Relaxed point defects in YCu4Al (Cmmm)

Each is one defect in a periodic cell, named by the atoms that it adds and removes. Nearby atoms may have rearranged, and its site needn't be the most stable one. Unless it was free, the lattice is the bulk crystal's, which may come from another functional.

One interstitial H atom (Al2Cu8HY2), relaxed in r2SCAN with the lattice free:
13
Lattice="5.0828 -0.006 0 7.6191 4.3357 4.1179 -7.6191 -4.3357 4.1179" pbc="T T T"
Y 5.117 0.027 0.065
Cu -1.281 -2.139 2.124
Cu 1.229 -2.078 2.124
Al 2.555 0.017 2.124
Cu 3.867 2.141 2.124
Cu 6.371 2.179 2.124
Cu 0.064 -2.847 4.205
Cu 2.574 -1.41 4.195
Y 5.117 0.027 4.183
Cu 7.683 1.489 4.161
Cu 10.193 2.926 4.17
Al 2.573 0.03 6.242
H 5.852 0.529 6.242
